Relaxed structures from a DFT study of Mg at the coincidence interface of Cu(111) with Ta-terminated trigonal Ta2N(0001)

They can include metastable forms and reference structures, such as a clean host or a free molecule. Learned potentials proposed many of the starting structures, and made any amorphous part.

A periodic cell (Cu90MgN18Ta36), relaxed in r2SCAN with the first 31 atoms held:
145
Lattice="8.849 2.1896 0 -6.3207 6.5687 0 0 0 24.4581" pbc="T T T"
N 0.414 4.614 19.546
N 3.371 5.349 19.546
N 1.256 7.543 19.546
N -0.437 1.718 19.59
N 2.528 2.434 19.555
N 5.494 3.158 19.59
N -2.545 3.871 19.59
N -4.647 6.081 19.555
N -1.689 6.802 19.555
Ta 1.271 1.219 20.847
Ta 4.208 1.929 20.847
Ta -2.966 5.6 20.847
Ta 7.206 2.64 20.903
Ta -0.844 3.46 20.903
Ta 2.095 4.14 20.853
Ta 4.999 4.837 20.903
Ta 0.005 6.324 20.853
Ta 2.941 7.042 20.853
Cu 0.53 4.938 23.033
Cu 3.032 5.288 23.033
Cu -3.376 7.295 23.031
Cu 1.479 7.28 23.033
Cu 0.284 0.52 23.115
Cu 1.645 2.766 23.072
Cu 4.096 3.133 23.115
Cu -1.868 5.094 23.115
Cu -4.493 5.151 23.072
Cu -0.961 7.4 23.072
Cu -0.794 2.678 23.284
Cu 6.504 2.988 23.284
Cu 5.651 5.271 23.284
Cu 2.952 2.179 0.713
Cu 1.731 4.363 0.677
Cu 0.373 6.524 0.677
Cu -4.647 6.579 0.717
Cu -2.13 6.556 0.712
Cu 2.923 6.619 0.68
Cu 0.459 2.136 0.805
Cu 5.402 2.169 0.801
Cu 7.934 2.174 0.756
Cu -0.811 4.325 0.754
Cu -3.362 4.439 0.802
Cu 4.226 4.436 0.753
Cu 6.734 4.373 0.876
Cu -0.843 1.444 2.841
Cu 4.189 1.436 2.816
Cu 1.687 1.451 2.822
Cu 2.938 3.643 2.785
Cu 5.451 3.632 2.833
Cu -2.121 3.655 2.834
Cu 0.425 3.652 2.804
Cu -3.393 5.847 2.82
Cu -0.86 5.828 2.787
Cu 1.67 5.833 2.767
Cu 4.185 5.844 2.805
Cu 0.404 8.002 2.807
Cu 2.933 8.024 2.796
Cu 0.401 0.714 4.876
Cu -0.855 2.917 4.864
Cu 1.66 2.923 4.864
Cu 4.19 2.909 4.858
Cu 6.73 2.902 4.866
Cu -4.662 5.088 4.873
Cu -2.123 5.089 4.86
Cu 0.401 5.111 4.877
Cu 2.919 5.101 4.869
Cu 5.455 5.089 4.858
Cu -3.394 7.284 4.867
Cu -0.854 7.283 4.865
Cu 1.669 7.282 4.885
Cu 0.386 2.186 6.918
Cu 2.924 2.194 6.88
Cu 5.468 2.181 6.901
Cu -3.394 4.326 6.908
Cu 4.193 4.381 6.917
Cu 6.737 4.369 6.903
Cu -4.68 6.549 6.907
Cu -2.123 6.511 6.874
Cu 7.96 2.175 6.957
Cu -0.854 4.349 6.951
Cu 1.655 4.383 6.96
Cu 0.394 6.558 6.993
Cu 2.92 6.556 6.984
Cu 4.193 1.37 8.821
Cu 1.664 1.49 8.892
Cu 5.505 3.663 8.926
Cu -3.445 5.761 8.87
Cu -0.869 1.478 9.014
Cu -2.138 3.608 9.014
Cu 2.996 3.666 8.966
Cu -0.889 5.729 9.029
Cu 2.84 8.076 9.023
Cu 0.444 3.61 9.066
Cu 1.657 5.83 9.097
Cu 4.188 5.854 9.076
Cu 0.318 8.006 9.101
Cu -3.414 7.202 10.74
Mg 4.494 2.616 10.993
Cu 0.53 1.08 11.095
Cu 2.014 2.963 11.103
Cu -2.51 4.975 11.097
Cu -4.945 5.332 11.119
Cu 6.963 2.935 11.18
Cu -0.922 3.043 11.166
Cu 0.507 4.94 11.204
Cu 5.408 4.982 11.159
Cu 3.017 5.189 11.207
Cu -0.974 6.851 11.174
Cu 1.489 7.281 11.204
Ta 2.946 0.747 13.244
Ta 5.926 1.485 13.386
Ta 0.8 2.932 13.353
Ta 3.741 3.696 13.416
Ta 6.72 4.378 13.388
Ta -1.243 5.116 13.351
Ta 1.675 5.843 13.4
Ta 4.631 6.54 13.355
Ta 2.513 8.721 13.352
N 2.508 2.41 14.64
N -4.624 6.094 14.628
N -1.711 6.823 14.631
N -0.426 1.692 14.65
N 5.457 3.172 14.674
N -2.529 3.91 14.658
N 0.412 4.623 14.683
N 3.362 5.381 14.697
N 1.263 7.546 14.691
Ta 1.259 1.221 15.921
Ta 4.202 1.949 15.924
Ta 7.155 2.687 15.946
Ta -0.853 3.411 15.938
Ta 2.099 4.136 15.94
Ta 5.054 4.875 15.947
Ta -2.957 5.61 15.92
Ta -0.013 6.334 15.94
Ta 2.946 7.066 15.946
Ta 5.891 1.46 18.289
Ta 8.844 2.192 18.293
Ta 0.835 2.911 18.288
Ta 3.791 3.64 18.289
Ta 6.736 4.374 18.314
Ta -1.275 5.1 18.289
Ta 1.679 5.834 18.282
Ta 4.635 6.563 18.292
Ta -3.377 7.293 18.282

A periodic cell (Cu90MgN18Ta36), relaxed in r2SCAN with the first 31 atoms held:
145
Lattice="8.849 2.1896 0 -6.3207 6.5687 0 0 0 24.4581" pbc="T T T"
N 0.414 4.614 19.546
N 3.371 5.349 19.546
N 1.256 7.543 19.546
N -0.437 1.718 19.59
N 2.528 2.434 19.555
N 5.494 3.158 19.59
N -2.545 3.871 19.59
N -4.647 6.081 19.555
N -1.689 6.802 19.555
Ta 1.271 1.219 20.847
Ta 4.208 1.929 20.847
Ta -2.966 5.6 20.847
Ta 7.206 2.64 20.903
Ta -0.844 3.46 20.903
Ta 2.095 4.14 20.853
Ta 4.999 4.837 20.903
Ta 0.005 6.324 20.853
Ta 2.941 7.042 20.853
Cu 0.53 4.938 23.033
Cu 3.032 5.288 23.033
Cu -3.376 7.295 23.031
Cu 1.479 7.28 23.033
Cu 0.284 0.52 23.115
Cu 1.645 2.766 23.072
Cu 4.096 3.133 23.115
Cu -1.868 5.094 23.115
Cu -4.493 5.151 23.072
Cu -0.961 7.4 23.072
Cu -0.794 2.678 23.284
Cu 6.504 2.988 23.284
Cu 5.651 5.271 23.284
Cu 2.957 2.184 0.713
Cu 1.735 4.367 0.679
Cu 0.377 6.528 0.679
Cu -4.642 6.584 0.714
Cu -2.124 6.56 0.713
Cu 2.927 6.623 0.679
Cu 0.464 2.143 0.802
Cu 5.407 2.172 0.801
Cu 7.938 2.179 0.755
Cu -0.807 4.33 0.755
Cu -3.36 4.444 0.801
Cu 4.229 4.44 0.754
Cu 6.736 4.379 0.875
Cu 4.198 1.445 2.815
Cu -0.835 1.455 2.834
Cu 1.696 1.459 2.816
Cu 5.459 3.638 2.833
Cu -2.118 3.665 2.834
Cu 0.43 3.659 2.808
Cu 2.946 3.65 2.789
Cu -0.85 5.836 2.79
Cu 1.679 5.838 2.77
Cu 4.191 5.849 2.807
Cu -3.385 5.855 2.816
Cu 0.414 8.009 2.807
Cu 2.94 8.031 2.789
Cu 0.412 0.726 4.861
Cu 2.941 0.729 4.861
Cu -0.859 2.932 4.862
Cu 1.672 2.932 4.864
Cu 4.203 2.92 4.862
Cu 6.749 2.917 4.861
Cu -4.653 5.096 4.861
Cu -2.113 5.108 4.862
Cu 0.417 5.117 4.886
Cu 2.932 5.106 4.884
Cu 5.462 5.093 4.861
Cu -0.838 7.295 4.863
Cu 1.683 7.29 4.883
Cu 0.377 2.208 6.885
Cu 2.946 2.207 6.881
Cu 5.503 2.206 6.886
Cu -3.382 4.336 6.885
Cu 6.732 4.376 6.929
Cu -2.103 6.549 6.881
Cu -4.666 6.561 6.88
Cu 7.987 2.186 6.953
Cu -0.848 4.367 6.954
Cu 1.677 4.379 6.987
Cu 4.208 4.385 6.953
Cu 0.412 6.564 6.987
Cu 2.937 6.566 6.986
Cu 1.634 1.524 8.827
Cu 4.283 1.456 8.826
Cu -3.422 5.768 8.828
Cu -0.871 1.489 9.011
Cu -2.138 3.614 9.01
Cu 5.504 3.645 9.009
Cu 3.03 3.653 9.03
Cu -0.893 5.752 9.03
Cu 2.885 8.1 9.029
Cu 0.443 3.626 9.073
Cu 1.674 5.836 9.092
Cu 4.203 5.874 9.072
Cu 0.378 8.007 9.073
Mg 2.941 0.733 10.699
Cu 0.475 1.111 11.098
Cu 4.5 2.679 11.096
Cu 2.021 3.035 11.136
Cu -2.478 4.974 11.094
Cu -4.915 5.357 11.133
Cu -0.927 6.945 11.133
Cu 6.882 2.921 11.164
Cu -0.93 3.05 11.164
Cu 0.473 4.983 11.197
Cu 5.39 4.98 11.161
Cu 3.016 5.232 11.196
Cu 1.535 7.309 11.197
Ta 3.747 3.678 13.348
Ta -1.241 5.125 13.349
Ta 2.934 0.733 13.367
Ta 5.912 1.488 13.362
Ta 0.793 2.933 13.361
Ta 6.727 4.381 13.384
Ta 1.672 5.84 13.392
Ta 4.63 6.533 13.359
Ta 2.507 8.721 13.351
N 2.508 2.438 14.648
N -4.645 6.075 14.647
N -1.692 6.821 14.648
N -0.432 1.689 14.656
N 5.45 3.173 14.656
N -2.527 3.907 14.656
N 0.41 4.624 14.683
N 3.36 5.357 14.683
N 1.249 7.545 14.682
Ta 1.252 1.22 15.926
Ta 4.201 1.952 15.925
Ta 7.151 2.684 15.94
Ta -0.856 3.409 15.94
Ta 2.097 4.134 15.943
Ta 5.048 4.871 15.94
Ta -2.959 5.603 15.925
Ta -0.017 6.333 15.943
Ta 2.943 7.065 15.943
Ta 5.891 1.46 18.29
Ta 8.844 2.191 18.291
Ta 0.834 2.909 18.289
Ta 3.792 3.64 18.291
Ta 6.736 4.373 18.311
Ta -1.276 5.099 18.291
Ta 1.679 5.833 18.284
Ta 4.635 6.562 18.29
Ta -3.377 7.293 18.279

A slab (Cu90MgN18Ta36), relaxed in r2SCAN with the first 31 atoms held:
145
Lattice="8.849 2.1896 0 -6.3207 6.5687 0 0 0 35.14" pbc="T T F"
N -0.431 1.711 12.709
N 2.533 2.427 12.674
N 5.499 3.151 12.709
N -2.539 3.864 12.709
N 0.419 4.607 12.664
N 3.376 5.342 12.664
N -4.642 6.074 12.674
N -1.684 6.795 12.674
N 1.262 7.536 12.664
Ta 1.276 1.212 13.966
Ta 4.213 1.922 13.966
Ta 7.211 2.633 14.022
Ta -0.839 3.453 14.022
Ta 2.1 4.133 13.972
Ta 5.005 4.83 14.022
Ta -2.961 5.592 13.966
Ta 0.01 6.317 13.972
Ta 2.946 7.035 13.972
Cu 0.289 0.513 16.234
Cu 1.651 2.758 16.191
Cu 4.101 3.126 16.234
Cu 0.535 4.931 16.152
Cu -4.488 5.143 16.191
Cu -1.862 5.087 16.234
Cu 3.038 5.28 16.152
Cu -3.371 7.288 16.15
Cu 1.484 7.273 16.152
Cu -0.956 7.393 16.191
Cu -0.789 2.671 16.403
Cu 6.509 2.981 16.403
Cu 5.657 5.264 16.403
Ta 0.84 2.912 6.501
Ta 3.793 3.643 6.501
Ta 6.741 4.372 6.498
Ta -1.265 5.1 6.502
Ta 1.685 5.832 6.507
Ta 4.635 6.561 6.502
Ta -3.372 7.292 6.501
Ta -0.421 8.023 6.502
Ta 2.526 8.752 6.501
N -0.424 1.695 7.778
N 2.528 2.424 7.777
N 5.48 3.156 7.778
N -2.527 3.882 7.778
N 0.42 4.611 7.779
N 3.374 5.344 7.779
N -4.636 6.074 7.778
N -1.686 6.803 7.777
N 1.263 7.536 7.779
Ta 1.264 1.208 9.038
Ta 4.214 1.937 9.039
Ta 7.163 2.667 9.043
Ta -0.842 3.396 9.042
Ta 2.108 4.127 9.041
Ta 5.057 4.857 9.043
Ta -2.95 5.586 9.038
Ta 0 6.315 9.041
Ta 2.949 7.047 9.041
Ta 0.839 2.905 11.396
Ta 3.797 3.634 11.397
Ta 6.742 4.368 11.416
Ta -1.27 5.096 11.397
Ta 1.685 5.828 11.387
Ta 4.64 6.555 11.396
Ta -3.371 7.287 11.388
Ta -0.422 8.023 11.396
Ta 2.53 8.753 11.396
Cu 2.962 2.17 18.296
Cu 7.942 2.167 18.338
Cu -0.8 4.317 18.338
Cu 1.741 4.352 18.254
Cu 4.237 4.428 18.338
Cu 0.38 6.517 18.253
Cu -4.634 6.57 18.297
Cu -2.119 6.551 18.297
Cu 2.936 6.612 18.255
Cu 0.467 2.124 18.389
Cu 5.41 2.166 18.388
Cu -3.347 4.432 18.39
Cu 6.743 4.367 18.467
Cu 1.685 5.822 20.328
Cu -0.831 1.433 20.437
Cu 1.704 1.437 20.413
Cu 4.199 1.431 20.412
Cu 0.44 3.633 20.389
Cu 2.953 3.631 20.37
Cu 5.463 3.629 20.437
Cu -2.104 3.65 20.438
Cu -3.375 5.843 20.414
Cu -0.847 5.821 20.371
Cu 4.204 5.84 20.389
Cu 0.412 7.996 20.388
Cu 2.949 8.017 20.371
Cu 0.422 5.091 22.433
Cu 2.941 5.086 22.432
Cu 1.685 7.269 22.432
Cu 0.427 0.7 22.471
Cu -0.838 2.898 22.469
Cu 1.687 2.896 22.461
Cu 4.202 2.893 22.472
Cu 6.738 2.889 22.469
Cu -4.64 5.089 22.46
Cu -2.109 5.097 22.472
Cu 5.471 5.09 22.469
Cu -3.374 7.276 22.491
Cu -0.848 7.273 22.46
Cu 0.421 2.164 24.528
Cu 2.942 2.167 24.545
Cu 5.469 2.165 24.528
Cu 8.003 2.161 24.515
Cu -3.376 4.362 24.528
Cu -0.844 4.361 24.514
Cu 1.68 4.359 24.509
Cu 4.203 4.359 24.514
Cu 6.737 4.356 24.518
Cu -4.637 6.545 24.546
Cu -2.112 6.55 24.546
Cu 0.418 6.545 24.509
Cu 2.943 6.545 24.509
Cu -0.852 1.43 26.566
Cu 1.686 1.425 26.618
Cu 4.196 1.427 26.618
Cu -2.112 3.62 26.566
Cu 0.409 3.623 26.567
Cu 2.938 3.619 26.577
Cu 5.469 3.623 26.566
Cu -3.377 5.82 26.619
Cu -0.85 5.814 26.576
Cu 1.678 5.811 26.573
Cu 4.205 5.806 26.569
Cu 0.419 8.002 26.568
Cu 2.946 7.998 26.577
Cu 0.364 0.69 28.613
Cu -0.847 2.875 28.613
Cu 1.651 2.927 28.613
Cu 4.222 2.936 28.613
Cu 6.72 2.892 28.613
Cu -4.664 5.035 28.613
Cu -2.081 5.04 28.612
Cu 0.413 5.087 28.62
Cu 2.934 5.072 28.621
Cu 5.48 5.089 28.614
Cu -0.803 7.271 28.612
Cu 1.687 7.263 28.62
Mg -3.379 7.267 29.167

A slab (Cu91MgN18Ta36), relaxed in r2SCAN with the first 31 atoms held:
146
Lattice="8.849 2.1896 0 -6.3207 6.5687 0 0 0 35.14" pbc="T T F"
N -0.431 1.711 12.709
N 2.533 2.427 12.674
N 5.499 3.151 12.709
N -2.539 3.864 12.709
N 0.419 4.607 12.664
N 3.376 5.342 12.664
N -4.642 6.074 12.674
N -1.684 6.795 12.674
N 1.262 7.536 12.664
Ta 1.276 1.212 13.966
Ta 4.213 1.922 13.966
Ta 7.211 2.633 14.022
Ta -0.839 3.453 14.022
Ta 2.1 4.133 13.972
Ta 5.005 4.83 14.022
Ta -2.961 5.592 13.966
Ta 0.01 6.317 13.972
Ta 2.946 7.035 13.972
Cu 0.289 0.513 16.234
Cu 1.651 2.758 16.191
Cu 4.101 3.126 16.234
Cu 0.535 4.931 16.152
Cu -4.488 5.143 16.191
Cu -1.862 5.087 16.234
Cu 3.038 5.28 16.152
Cu -3.371 7.288 16.15
Cu 1.484 7.273 16.152
Cu -0.956 7.393 16.191
Cu -0.789 2.671 16.403
Cu 6.509 2.981 16.403
Cu 5.657 5.264 16.403
Mg 0.005 6.317 4.196
Ta 5.895 1.472 6.491
Ta 0.839 2.918 6.479
Ta 3.794 3.642 6.495
Ta 6.743 4.372 6.491
Ta -1.279 5.086 6.489
Ta 1.704 5.825 6.497
Ta 4.636 6.562 6.495
Ta -3.365 7.289 6.479
Ta 2.523 8.748 6.479
N -0.415 1.692 7.773
N 2.523 2.418 7.773
N 5.478 3.164 7.784
N -2.533 3.875 7.783
N 0.421 4.606 7.776
N 3.383 5.34 7.784
N -4.637 6.082 7.772
N -1.69 6.804 7.775
N 1.267 7.539 7.777
Ta 1.265 1.209 9.045
Ta 4.213 1.938 9.046
Ta 7.165 2.669 9.05
Ta -0.841 3.394 9.049
Ta 2.109 4.125 9.049
Ta -2.951 5.588 9.046
Ta 0 6.315 9.032
Ta 2.95 7.05 9.048
Ta 5.058 4.858 9.059
Ta 0.839 2.906 11.399
Ta 3.796 3.633 11.405
Ta 6.744 4.368 11.425
Ta -1.268 5.098 11.397
Ta 1.684 5.828 11.387
Ta 4.64 6.557 11.403
Ta -3.37 7.287 11.392
Ta -0.422 8.021 11.396
Ta 2.529 8.752 11.399
Cu 2.962 2.169 18.295
Cu 7.942 2.165 18.339
Cu -0.801 4.316 18.339
Cu 1.741 4.349 18.255
Cu 4.237 4.426 18.339
Cu -2.119 6.549 18.297
Cu 0.38 6.515 18.255
Cu -4.635 6.567 18.297
Cu 2.935 6.609 18.256
Cu 0.466 2.123 18.388
Cu 5.411 2.164 18.388
Cu -3.348 4.429 18.39
Cu 6.743 4.366 18.467
Cu 1.684 5.819 20.331
Cu -0.832 1.431 20.439
Cu 1.702 1.434 20.411
Cu 4.199 1.428 20.41
Cu -2.106 3.646 20.439
Cu 0.438 3.63 20.391
Cu 2.952 3.627 20.371
Cu 5.463 3.625 20.438
Cu -3.376 5.838 20.412
Cu -0.848 5.817 20.372
Cu 4.203 5.835 20.391
Cu 0.412 7.993 20.39
Cu 2.948 8.014 20.372
Cu 0.419 5.087 22.437
Cu 2.94 5.081 22.437
Cu 1.684 7.265 22.436
Cu 0.424 0.696 22.47
Cu -0.842 2.895 22.475
Cu 1.683 2.893 22.459
Cu 4.201 2.889 22.471
Cu 6.739 2.886 22.474
Cu -4.641 5.082 22.459
Cu -2.11 5.091 22.472
Cu 5.47 5.084 22.475
Cu -3.375 7.272 22.483
Cu -0.848 7.27 22.459
Cu 0.416 2.159 24.529
Cu 2.94 2.163 24.534
Cu 5.469 2.162 24.529
Cu 8.001 2.156 24.523
Cu -3.377 4.353 24.529
Cu -0.846 4.355 24.522
Cu 1.677 4.353 24.513
Cu 4.202 4.353 24.523
Cu 6.735 4.351 24.531
Cu -4.641 6.538 24.535
Cu -2.112 6.544 24.534
Cu 0.416 6.541 24.513
Cu 2.942 6.539 24.513
Cu -0.852 1.421 26.582
Cu 1.675 1.423 26.588
Cu 4.204 1.425 26.588
Cu -2.114 3.615 26.582
Cu 0.412 3.614 26.579
Cu 2.937 3.615 26.582
Cu 5.465 3.616 26.582
Cu -3.379 5.803 26.589
Cu -0.85 5.805 26.581
Cu 1.676 5.804 26.575
Cu 4.203 5.804 26.58
Cu 0.412 7.992 26.579
Cu 2.941 7.99 26.582
Cu 0.411 0.69 28.625
Cu -0.852 2.881 28.622
Cu 1.675 2.881 28.625
Cu 4.203 2.883 28.625
Cu 6.731 2.881 28.622
Cu -4.645 5.07 28.625
Cu -2.115 5.071 28.625
Cu 0.413 5.071 28.621
Cu 2.939 5.071 28.622
Cu 5.468 5.072 28.622
Cu -3.381 7.26 28.63
Cu -0.851 7.261 28.624
Cu 1.676 7.259 28.621

A slab (Cu91MgN18Ta36), relaxed in r2SCAN with the first 31 atoms held:
146
Lattice="8.849 2.1896 0 -6.3207 6.5687 0 0 0 35.14" pbc="T T F"
N -0.431 1.711 12.709
N 2.533 2.427 12.674
N 5.499 3.151 12.709
N -2.539 3.864 12.709
N 0.419 4.607 12.664
N 3.376 5.342 12.664
N -4.642 6.074 12.674
N -1.684 6.795 12.674
N 1.262 7.536 12.664
Ta 1.276 1.212 13.966
Ta 4.213 1.922 13.966
Ta 7.211 2.633 14.022
Ta -0.839 3.453 14.022
Ta 2.1 4.133 13.972
Ta 5.005 4.83 14.022
Ta -2.961 5.592 13.966
Ta 0.01 6.317 13.972
Ta 2.946 7.035 13.972
Cu 0.289 0.513 16.234
Cu 1.651 2.758 16.191
Cu 4.101 3.126 16.234
Cu 0.535 4.931 16.152
Cu -4.488 5.143 16.191
Cu -1.862 5.087 16.234
Cu 3.038 5.28 16.152
Cu -3.371 7.288 16.15
Cu 1.484 7.273 16.152
Cu -0.956 7.393 16.191
Cu -0.789 2.671 16.403
Cu 6.509 2.981 16.403
Cu 5.657 5.264 16.403
Mg -0.412 1.685 4.168
Ta 0.847 2.917 6.5
Ta 3.793 3.643 6.495
Ta 6.732 4.373 6.494
Ta -1.263 5.09 6.479
Ta 1.687 5.83 6.499
Ta 4.633 6.557 6.495
Ta -3.379 7.292 6.477
Ta -0.416 8.026 6.478
Ta 2.529 8.74 6.499
N -0.424 1.693 7.794
N 2.538 2.422 7.779
N 5.471 3.15 7.781
N -2.533 3.889 7.781
N 0.42 4.621 7.782
N 3.374 5.342 7.785
N -4.626 6.068 7.78
N -1.686 6.802 7.759
N 1.257 7.525 7.782
Ta 1.266 1.206 9.041
Ta 4.214 1.934 9.045
Ta 7.16 2.665 9.045
Ta -0.843 3.398 9.046
Ta 2.108 4.127 9.046
Ta 5.057 4.857 9.048
Ta -2.948 5.588 9.046
Ta -0.004 6.315 9.049
Ta 2.949 7.047 9.046
Ta 0.838 2.904 11.396
Ta 3.797 3.634 11.399
Ta 6.743 4.367 11.417
Ta -1.269 5.095 11.404
Ta 1.686 5.827 11.39
Ta 4.64 6.554 11.398
Ta -3.372 7.287 11.394
Ta -0.421 8.023 11.402
Ta 2.53 8.753 11.396
Cu 2.962 2.171 18.296
Cu 7.943 2.168 18.339
Cu -0.801 4.318 18.34
Cu 1.741 4.352 18.255
Cu 4.237 4.428 18.339
Cu 0.381 6.518 18.255
Cu -4.634 6.57 18.297
Cu -2.118 6.551 18.297
Cu 2.936 6.612 18.256
Cu 0.467 2.126 18.389
Cu 5.411 2.166 18.389
Cu -3.347 4.432 18.39
Cu 6.743 4.368 18.468
Cu 1.685 5.823 20.332
Cu -0.831 1.436 20.44
Cu 1.703 1.438 20.412
Cu 4.199 1.432 20.412
Cu 0.439 3.634 20.392
Cu 2.953 3.632 20.372
Cu 5.463 3.63 20.439
Cu -2.105 3.651 20.44
Cu -3.375 5.843 20.413
Cu -0.847 5.822 20.373
Cu 4.204 5.84 20.392
Cu 0.413 7.998 20.391
Cu 2.949 8.018 20.373
Cu 0.421 5.093 22.439
Cu 2.942 5.087 22.438
Cu 1.686 7.272 22.438
Cu 0.425 0.702 22.472
Cu -0.841 2.901 22.476
Cu 1.684 2.899 22.46
Cu 4.203 2.896 22.473
Cu 6.74 2.892 22.476
Cu -4.639 5.089 22.46
Cu -2.108 5.098 22.473
Cu 5.471 5.09 22.476
Cu -3.374 7.278 22.485
Cu -0.846 7.276 22.461
Cu 0.417 2.167 24.531
Cu 2.941 2.171 24.536
Cu 5.471 2.17 24.532
Cu 8.003 2.163 24.525
Cu -3.375 4.361 24.531
Cu -0.845 4.362 24.524
Cu 1.679 4.361 24.515
Cu 4.203 4.361 24.525
Cu 6.737 4.358 24.533
Cu -4.639 6.545 24.536
Cu 0.418 6.549 24.515
Cu 2.944 6.546 24.515
Cu -2.11 6.551 24.536
Cu -0.851 1.429 26.584
Cu 1.677 1.431 26.591
Cu 4.205 1.434 26.591
Cu -2.112 3.623 26.584
Cu 0.414 3.622 26.581
Cu 2.938 3.623 26.584
Cu 5.467 3.624 26.584
Cu -3.377 5.811 26.591
Cu -0.848 5.813 26.584
Cu 1.678 5.812 26.577
Cu 4.205 5.812 26.582
Cu 0.414 8.001 26.582
Cu 2.942 7.998 26.585
Cu 0.413 0.699 28.628
Cu -0.85 2.889 28.625
Cu 1.677 2.889 28.627
Cu 4.205 2.891 28.628
Cu 6.733 2.89 28.624
Cu -4.643 5.078 28.628
Cu -2.113 5.08 28.628
Cu 0.415 5.079 28.623
Cu 2.941 5.08 28.624
Cu 5.47 5.08 28.625
Cu -3.379 7.269 28.632
Cu -0.849 7.269 28.626
Cu 1.678 7.268 28.624

A slab (Cu90MgN18Ta36), relaxed in r2SCAN with the first 31 atoms held:
145
Lattice="8.849 2.1896 0 -6.3207 6.5687 0 0 0 35.14" pbc="T T F"
N -0.431 1.711 12.709
N 2.533 2.427 12.674
N 5.499 3.151 12.709
N -2.539 3.864 12.709
N 0.419 4.607 12.664
N 3.376 5.342 12.664
N -4.642 6.074 12.674
N -1.684 6.795 12.674
N 1.262 7.536 12.664
Ta 1.276 1.212 13.966
Ta 4.213 1.922 13.966
Ta 7.211 2.633 14.022
Ta -0.839 3.453 14.022
Ta 2.1 4.133 13.972
Ta 5.005 4.83 14.022
Ta -2.961 5.592 13.966
Ta 0.01 6.317 13.972
Ta 2.946 7.035 13.972
Cu 0.289 0.513 16.234
Cu 1.651 2.758 16.191
Cu 4.101 3.126 16.234
Cu 0.535 4.931 16.152
Cu -4.488 5.143 16.191
Cu -1.862 5.087 16.234
Cu 3.038 5.28 16.152
Cu -3.371 7.288 16.15
Cu 1.484 7.273 16.152
Cu -0.956 7.393 16.191
Cu -0.789 2.671 16.403
Cu 6.509 2.981 16.403
Cu 5.657 5.264 16.403
Ta 0.84 2.912 6.502
Ta 3.793 3.643 6.501
Ta 6.741 4.372 6.498
Ta -1.265 5.101 6.502
Ta 1.685 5.832 6.507
Ta 4.635 6.561 6.502
Ta -3.372 7.292 6.501
Ta -0.421 8.023 6.502
Ta 2.526 8.752 6.501
N -0.424 1.695 7.778
N 2.528 2.424 7.777
N 5.48 3.156 7.778
N -2.527 3.882 7.778
N 0.42 4.611 7.779
N 3.374 5.344 7.779
N -4.636 6.074 7.778
N -1.686 6.803 7.777
N 1.263 7.536 7.779
Ta 1.264 1.208 9.038
Ta 4.215 1.937 9.039
Ta 7.163 2.667 9.043
Ta -0.842 3.396 9.042
Ta 2.108 4.127 9.041
Ta 5.057 4.857 9.043
Ta -2.95 5.586 9.038
Ta 0 6.315 9.041
Ta 2.949 7.048 9.041
Ta 0.838 2.905 11.396
Ta 3.797 3.634 11.397
Ta 6.742 4.368 11.416
Ta -1.27 5.096 11.397
Ta 1.685 5.828 11.387
Ta 4.64 6.555 11.396
Ta -3.371 7.287 11.388
Ta -0.422 8.023 11.396
Ta 2.53 8.753 11.396
Cu 2.961 2.171 18.294
Cu 7.943 2.168 18.339
Cu -0.801 4.318 18.339
Cu 1.741 4.352 18.254
Cu 4.237 4.428 18.338
Cu 0.381 6.518 18.254
Cu -4.634 6.569 18.295
Cu -2.118 6.552 18.294
Cu 2.936 6.612 18.255
Cu 0.466 2.126 18.389
Cu 5.411 2.167 18.388
Cu -3.347 4.431 18.39
Cu 6.742 4.368 18.47
Cu 1.685 5.823 20.329
Cu -0.831 1.436 20.443
Cu 1.702 1.435 20.407
Cu 4.197 1.436 20.407
Cu 0.437 3.634 20.39
Cu 2.952 3.631 20.37
Cu 5.464 3.63 20.443
Cu -2.104 3.65 20.444
Cu -3.37 5.844 20.408
Cu -0.846 5.823 20.37
Cu 4.206 5.839 20.39
Cu 0.413 8 20.389
Cu 2.95 8.018 20.37
Cu 1.682 2.888 22.448
Cu -4.628 5.091 22.447
Cu 0.421 5.093 22.434
Cu 2.942 5.087 22.433
Cu -0.853 7.283 22.448
Cu 1.687 7.271 22.432
Cu 0.424 0.696 22.475
Cu -0.84 2.901 22.483
Cu 4.2 2.9 22.475
Cu 6.741 2.891 22.482
Cu -2.102 5.098 22.476
Cu 5.471 5.089 22.483
Cu -3.374 7.277 22.48
Cu 0.415 2.156 24.533
Cu 2.942 2.167 24.534
Cu 5.463 2.179 24.533
Cu 8.001 2.152 24.539
Cu 1.68 4.336 24.491
Cu -3.362 4.364 24.533
Cu -0.832 4.366 24.539
Cu 4.195 4.369 24.539
Cu 6.738 4.359 24.541
Cu -4.634 6.548 24.534
Cu -2.114 6.554 24.534
Cu 0.397 6.562 24.491
Cu 2.967 6.559 24.491
Cu -0.858 1.428 26.596
Cu 1.687 1.443 26.595
Cu 4.21 1.423 26.595
Cu -2.103 3.621 26.596
Cu 0.397 3.585 26.598
Cu 2.97 3.591 26.6
Cu 5.468 3.636 26.596
Cu -3.39 5.816 26.595
Cu -0.893 5.805 26.6
Mg 1.678 5.815 26.635
Cu 4.25 5.818 26.599
Cu 0.389 8.04 26.598
Cu 2.958 8.047 26.6
Cu 0.419 0.721 28.643
Cu -0.857 2.889 28.648
Cu 1.681 2.91 28.634
Cu 4.218 2.88 28.642
Cu 6.734 2.901 28.648
Cu -4.661 5.076 28.634
Cu -2.132 5.079 28.643
Cu 5.478 5.079 28.648
Cu -3.378 7.272 28.637
Cu -0.835 7.259 28.632
Cu 0.39 5.068 28.732
Cu 2.966 5.066 28.732
Cu 1.679 7.301 28.733
